Relaxed structures: P6/mmm MgB2(0001) on Fm-3m SrO(100)

5 cells of MgB2(0001) on 3 of SrO(100), with [1-100] along [001]; the film is strained by +0.7% and −3.1% in the plane and +0.4% along its normal. The learned potential PET-MAD placed the film on the substrate, for up to three pairs of terminations. DFT then relaxed up to 6 Å on each side of the interface, with the rest of the substrate held and the rest of the film rigid, and the same atoms of each slab alone.

The interface (40 B, 20 Mg, 21 O and 21 Sr atoms), relaxed in r2SCAN+rVV10:
102
Lattice="3.6408 3.6408 0 -7.2816 3.6408 0 0 0 44.8" pbc="T T F"
Sr 0 0 7.221
Sr -3.641 3.641 7.221
Sr 0 3.641 7.221
O -1.821 1.816 7.291
O -5.462 5.457 7.291
O -1.821 5.457 7.291
O -0.001 0.001 9.772
Sr -1.82 1.822 9.771
Sr 1.821 1.822 9.771
O -3.642 3.642 9.772
O -0.001 3.642 9.772
Sr -1.82 5.463 9.771
Sr 0 0 12.352
O -1.82 1.82 12.352
O 1.82 1.82 12.352
Sr -3.641 3.641 12.352
Sr 0 3.641 12.352
O -1.82 5.461 12.352
O 0 0 14.926
Sr -1.82 1.82 14.926
Sr 1.82 1.82 14.926
O -3.641 3.641 14.926
O 0 3.641 14.926
Sr -1.82 5.461 14.926
Sr 0 0 17.501
O -1.82 1.82 17.501
O 1.82 1.82 17.501
Sr -3.641 3.641 17.501
Sr 0 3.641 17.501
O -1.82 5.461 17.501
Sr -1.843 1.829 20.043
O -0.053 0.059 20.089
Sr 1.808 1.836 20.052
O -3.619 3.618 20.093
O -0.027 3.652 20.112
Sr -1.841 5.48 20.063
O 1.758 1.907 22.412
O -1.826 5.466 22.431
Sr -0.053 3.642 22.708
Sr -3.8 3.809 22.758
Sr -3.542 7.205 22.772
O -1.901 1.826 23.02
B -1.918 1.783 24.383
B 1.19 1.463 25.386
B -0.44 2.048 25.401
B 0.236 5 25.392
B -4.673 5.874 25.444
B -5.464 3.441 25.503
B -0.872 3.683 25.542
B -3.046 5.868 25.53
B -3.729 2.985 25.592
B -2.557 4.213 25.613
Mg 0.092 0.236 27.242
Mg 0.829 3.141 27.204
Mg -2.082 2.458 27.301
Mg -1.335 5.378 27.272
Mg -4.245 4.596 27.38
B 1.286 1.437 29.042
B -0.354 1.973 29.029
B 2.549 2.704 29.037
B -0.88 3.624 29.047
B 2.023 4.342 29.011
B 0.368 4.882 29.036
B -3.798 2.885 29.068
B -5.469 3.42 29.063
B -2.538 4.157 29.07
B -3.069 5.812 29.074
Mg 0.103 0.251 30.827
Mg -2.081 2.436 30.827
Mg 0.831 3.164 30.827
Mg -4.266 4.62 30.827
Mg -1.353 5.348 30.827
B 1.315 1.462 32.579
B -0.38 1.952 32.578
B 2.532 2.68 32.578
B -3.782 2.918 32.579
B -5.478 3.408 32.578
B -0.869 3.646 32.579
B -2.565 4.136 32.578
B 2.043 4.374 32.579
B 0.348 4.864 32.578
B -3.054 5.83 32.579
Mg 0.103 0.254 34.278
Mg -2.082 2.438 34.278
Mg 0.831 3.166 34.278
Mg -4.266 4.622 34.278
Mg -1.353 5.351 34.278
B 1.316 1.462 36.019
B -0.38 1.952 36.018
B 2.533 2.68 36.018
B -3.781 2.918 36.019
B -5.477 3.408 36.018
B -0.869 3.647 36.019
B -2.564 4.136 36.018
B 2.044 4.375 36.019
B 0.348 4.864 36.018
B -3.053 5.831 36.019
Mg 0.104 0.252 37.694
Mg -2.08 2.436 37.694
Mg 0.832 3.164 37.694
Mg -4.265 4.621 37.694
Mg -1.352 5.349 37.694

The strained slab of P6/mmm MgB2(0001) alone (40 B and 20 Mg atoms), relaxed in r2SCAN+rVV10:
60
Lattice="3.6408 3.6408 0 -7.2816 3.6408 0 0 0 25.6" pbc="T T F"
B 1.279 1.503 6.813
B -0.454 2.002 6.813
B 2.455 2.726 6.81
B -3.814 2.96 6.812
B -5.555 3.457 6.811
B -0.903 3.689 6.811
B -2.643 4.186 6.812
B 2.009 4.423 6.809
B 0.27 4.914 6.811
B -3.087 5.873 6.811
Mg 0.049 0.296 8.528
Mg -2.137 2.482 8.528
Mg 0.775 3.209 8.528
Mg -4.321 4.665 8.528
Mg -1.408 5.394 8.527
B 1.239 1.486 10.332
B -0.415 2.019 10.332
B 2.498 2.747 10.331
B -3.858 2.943 10.332
B -5.512 3.476 10.332
B -0.945 3.671 10.332
B -2.599 4.204 10.332
B 1.967 4.399 10.331
B 0.314 4.932 10.331
B -3.13 5.856 10.331
Mg 0.048 0.296 12.114
Mg -2.136 2.481 12.114
Mg 0.776 3.209 12.114
Mg -4.321 4.665 12.114
Mg -1.408 5.394 12.114
B 1.26 1.507 13.866
B -0.436 1.997 13.866
B 2.477 2.725 13.866
B -3.837 2.963 13.866
B -5.533 3.454 13.866
B -0.924 3.692 13.866
B -2.62 4.182 13.866
B 1.988 4.42 13.866
B 0.293 4.91 13.866
B -3.109 5.876 13.866
Mg 0.048 0.299 15.565
Mg -2.137 2.483 15.565
Mg 0.776 3.212 15.565
Mg -4.321 4.668 15.565
Mg -1.409 5.396 15.565
B 1.261 1.508 17.306
B -0.435 1.997 17.305
B 2.478 2.725 17.305
B -3.837 2.964 17.306
B -5.532 3.454 17.305
B -0.924 3.692 17.306
B -2.62 4.182 17.305
B 1.989 4.42 17.306
B 0.293 4.91 17.305
B -3.108 5.877 17.306
Mg 0.049 0.297 18.981
Mg -2.135 2.482 18.981
Mg 0.777 3.21 18.981
Mg -4.32 4.666 18.981
Mg -1.407 5.394 18.981

The interface (40 B, 20 Mg, 21 O and 21 Sr atoms), relaxed in r2SCAN+rVV10:
102
Lattice="3.6408 3.6408 0 -7.2816 3.6408 0 0 0 44.8" pbc="T T F"
Sr 0 0 6.85
O -1.821 1.816 6.921
Sr -3.641 3.641 6.85
Sr 0 3.641 6.85
O -5.462 5.457 6.921
O -1.821 5.457 6.921
O -0.001 0.001 9.402
Sr -1.82 1.822 9.4
Sr 1.821 1.822 9.4
O -3.642 3.642 9.402
O -0.001 3.642 9.402
Sr -1.82 5.463 9.4
Sr 0 0 11.982
O -1.82 1.82 11.982
O 1.82 1.82 11.982
Sr -3.641 3.641 11.982
Sr 0 3.641 11.982
O -1.82 5.461 11.982
O 0 0 14.556
Sr -1.82 1.82 14.556
Sr 1.82 1.82 14.556
O -3.641 3.641 14.556
O 0 3.641 14.556
Sr -1.82 5.461 14.556
Sr 0 0 17.131
O -1.82 1.82 17.131
O 1.82 1.82 17.131
Sr -3.641 3.641 17.131
Sr 0 3.641 17.131
O -1.82 5.461 17.131
Sr -1.82 1.82 19.698
Sr 1.82 1.821 19.698
O -3.641 3.641 19.719
O -0.002 3.643 19.722
Sr -1.82 5.461 19.702
O -3.639 7.28 19.721
O -1.825 1.825 22.168
O -5.456 5.456 22.169
O -1.821 5.461 22.196
Sr 0 0.001 22.26
Sr -3.641 3.641 22.257
Sr 0.001 3.64 22.26
Mg -1.846 5.461 25.8
Mg -0.397 0.37 25.942
Mg -2.562 2.537 25.868
Mg 0.343 3.272 25.943
Mg -4.772 4.745 25.865
B 0.811 1.583 27.605
B -0.863 2.058 27.605
B 2.054 2.778 27.603
B -4.292 3.039 27.576
B -5.952 3.506 27.585
B -1.382 3.776 27.586
B -3.042 4.243 27.576
B 1.534 4.504 27.604
B -0.135 4.976 27.588
B -3.559 5.947 27.587
Mg -0.389 0.363 29.365
Mg -2.577 2.552 29.36
Mg 0.337 3.279 29.365
Mg -4.757 4.731 29.36
Mg -1.847 5.462 29.357
B 0.821 1.576 31.1
B -0.874 2.066 31.099
B 2.038 2.794 31.099
B -4.276 3.032 31.1
B -5.971 3.522 31.099
B -1.363 3.76 31.1
B -3.059 4.25 31.099
B 1.55 4.488 31.1
B -0.146 4.979 31.099
B -3.547 5.945 31.1
Mg -0.391 0.365 32.852
Mg -2.575 2.55 32.852
Mg 0.337 3.278 32.852
Mg -4.76 4.734 32.852
Mg -1.847 5.462 32.852
B 0.823 1.575 34.563
B -0.873 2.064 34.565
B 2.039 2.792 34.565
B -4.275 3.032 34.563
B -5.97 3.52 34.565
B -1.362 3.76 34.563
B -3.058 4.248 34.565
B 1.551 4.488 34.563
B -0.145 4.976 34.565
B -3.546 5.944 34.563
Mg -0.392 0.369 36.313
Mg -2.577 2.554 36.313
Mg 0.336 3.282 36.313
Mg -4.761 4.739 36.313
Mg -1.848 5.467 36.313
B 0.814 1.574 38.004
B -0.862 2.083 38.002
B 2.051 2.811 38.002
B -4.283 3.031 38.004
B -5.959 3.539 38.002
B -1.371 3.759 38.004
B -3.046 4.268 38.002
B 1.542 4.487 38.004
B -0.133 4.996 38.002
B -3.555 5.943 38.004

The strained slab of P6/mmm MgB2(0001) alone (40 B and 20 Mg atoms), relaxed in r2SCAN+rVV10:
60
Lattice="3.6408 3.6408 0 -7.2816 3.6408 0 0 0 25.6" pbc="T T F"
Mg -0.39 0.364 6.696
Mg -2.575 2.548 6.696
Mg 0.338 3.276 6.696
Mg -4.759 4.733 6.696
Mg -1.847 5.461 6.696
B 0.807 1.588 8.397
B -0.86 2.052 8.397
B 2.053 2.78 8.397
B -4.29 3.044 8.397
B -5.957 3.509 8.397
B -1.377 3.773 8.397
B -3.045 4.237 8.397
B 1.535 4.501 8.397
B -0.131 4.965 8.397
B -3.562 5.957 8.397
Mg -0.391 0.364 10.167
Mg -2.575 2.548 10.167
Mg 0.338 3.277 10.167
Mg -4.76 4.733 10.167
Mg -1.847 5.461 10.167
B 0.821 1.575 11.907
B -0.874 2.065 11.906
B 2.038 2.794 11.906
B -4.276 3.031 11.907
B -5.971 3.522 11.906
B -1.363 3.76 11.907
B -3.059 4.25 11.906
B 1.55 4.488 11.907
B -0.146 4.978 11.906
B -3.548 5.944 11.907
Mg -0.391 0.365 13.658
Mg -2.575 2.549 13.658
Mg 0.337 3.277 13.658
Mg -4.76 4.734 13.658
Mg -1.847 5.462 13.658
B 0.822 1.575 15.37
B -0.873 2.063 15.372
B 2.039 2.792 15.372
B -4.275 3.031 15.37
B -5.97 3.52 15.372
B -1.362 3.759 15.37
B -3.058 4.248 15.372
B 1.551 4.487 15.37
B -0.145 4.976 15.372
B -3.547 5.944 15.37
Mg -0.392 0.369 17.119
Mg -2.577 2.554 17.119
Mg 0.336 3.282 17.119
Mg -4.761 4.738 17.119
Mg -1.849 5.466 17.119
B 0.814 1.574 18.81
B -0.862 2.083 18.808
B 2.051 2.811 18.808
B -4.283 3.03 18.81
B -5.959 3.539 18.808
B -1.371 3.758 18.81
B -3.046 4.267 18.808
B 1.542 4.486 18.81
B -0.134 4.995 18.808
B -3.555 5.943 18.81
